Relaxed structures: Si0.875Sn0.125/Si on Si0.875Ge0.125(001)

Each layer is strained to the substrate's lattice, and an alloy is one quasirandom cell.

Bulk Si0.875Sn0.125, strained in its (001) plane (28 Si and 4 Sn atoms), relaxed in r2SCAN+rVV10:
32
Lattice="7.7202 0 0 0 7.7202 0 0 0 11.2951" pbc="T T T"
Si 0.022 0.007 0.706
Si 0.041 3.866 0.726
Si 3.84 7.64 0.84
Si 3.826 3.947 0.86
Si 1.892 3.873 2.143
Si 5.831 3.895 2.12
Si 1.892 7.703 2.149
Si 5.831 7.681 2.12
Si 1.815 1.945 3.41
Si 5.906 1.927 3.432
Si 1.91 5.764 3.528
Si 5.811 5.787 3.557
Si 0.038 1.949 4.883
Sn 3.829 1.944 4.893
Si 0.022 5.768 4.905
Si 3.838 5.755 4.919
Si 0.134 7.711 6.189
Si 0.029 3.868 6.296
Si 3.71 7.603 6.328
Si 3.846 3.95 6.434
Sn 5.823 0.063 7.658
Si 5.837 3.815 7.667
Si 1.895 3.895 7.77
Si 1.876 7.676 7.761
Si 1.821 1.926 9.067
Si 5.918 2.056 9.16
Si 1.9 5.787 9.214
Sn 5.788 5.692 9.331
Sn 3.848 1.948 10.6
Si 0.032 1.955 10.598
Si 0.132 5.785 10.719
Si 3.707 5.781 10.737

A superlattice of the two layers (91 Si and 5 Sn atoms), relaxed in r2SCAN:
96
Lattice="7.7202 0 0 0 7.7202 0 0 0 33.1785" pbc="T T T"
Si 3.883 3.857 0.739
Si 7.703 3.891 0.7
Si 7.716 7.678 0.723
Si 3.872 7.714 0.761
Si 1.915 3.887 2.03
Si 5.812 3.874 2.117
Si 1.917 7.68 2.09
Si 5.813 7.693 2.122
Si 1.815 1.954 3.323
Si 5.912 1.924 3.438
Si 1.945 5.748 3.473
Si 5.784 5.781 3.531
Si 0.063 1.95 4.848
Si 0.032 5.76 4.841
Sn 3.809 1.947 4.855
Si 3.835 5.749 4.91
Si 0.146 7.702 6.147
Si 0.039 3.872 6.26
Si 3.706 7.609 6.302
Si 3.844 3.942 6.415
Sn 5.831 0.064 7.627
Si 5.844 3.816 7.64
Si 1.895 3.897 7.748
Si 1.875 7.673 7.737
Si 1.819 1.927 9.042
Si 5.922 2.059 9.141
Si 1.901 5.786 9.193
Sn 5.788 5.691 9.318
Si 0.038 1.963 10.581
Sn 3.843 1.956 10.583
Si 0.141 5.783 10.706
Si 3.698 5.778 10.728
Si 0.026 0.014 11.978
Si 0.057 3.867 12.021
Si 3.83 7.644 12.118
Si 3.804 3.948 12.161
Si 1.884 0 13.438
Si 5.831 3.905 13.383
Si 5.831 7.685 13.378
Si 1.884 3.871 13.494
Si 5.902 1.934 14.674
Si 1.812 1.922 14.77
Si 1.896 5.808 14.848
Si 5.821 5.796 14.817
Sn 3.882 1.928 16.2
Si 7.692 1.929 16.189
Si 3.865 5.799 16.182
Si 7.71 5.799 16.224
Si 7.704 0.006 17.578
Si 7.709 3.86 17.568
Si 3.865 3.987 17.66
Si 3.869 7.6 17.671
Si 1.907 3.882 18.96
Si 5.807 3.887 18.976
Si 1.907 7.702 18.964
Si 5.808 7.697 18.986
Si 1.932 1.933 20.303
Si 5.785 1.934 20.312
Si 1.896 5.791 20.345
Si 5.82 5.79 20.362
Si 0 1.932 21.67
Si 3.857 1.932 21.674
Si 0.002 5.79 21.732
Si 3.855 5.79 21.676
Si 3.858 0.001 23.037
Si 3.858 3.86 23.038
Si 0.001 0.014 23.054
Si 0.001 3.847 23.055
Si 1.933 0.004 24.405
Si 5.786 0.004 24.403
Si 1.933 3.855 24.405
Si 5.786 3.855 24.403
Si 1.933 1.93 25.764
Si 5.787 1.929 25.765
Si 1.93 5.789 25.759
Si 5.79 5.789 25.76
Si 0.002 1.929 27.12
Si 3.859 1.929 27.119
Si 0.002 5.787 27.12
Si 3.859 5.787 27.12
Si 3.858 0.002 28.473
Si 0.003 3.857 28.483
Si 3.859 3.854 28.478
Si 0.004 7.719 28.478
Si 1.935 0.001 29.84
Si 5.787 0.002 29.824
Si 1.935 3.853 29.844
Si 5.787 3.851 29.835
Si 1.931 1.925 31.212
Si 5.793 1.92 31.198
Si 1.944 5.788 31.193
Si 5.779 5.793 31.17
Si 7.71 5.791 32.505
Si 3.87 1.92 32.567
Si 7.715 1.92 32.571
Si 3.874 5.791 32.562
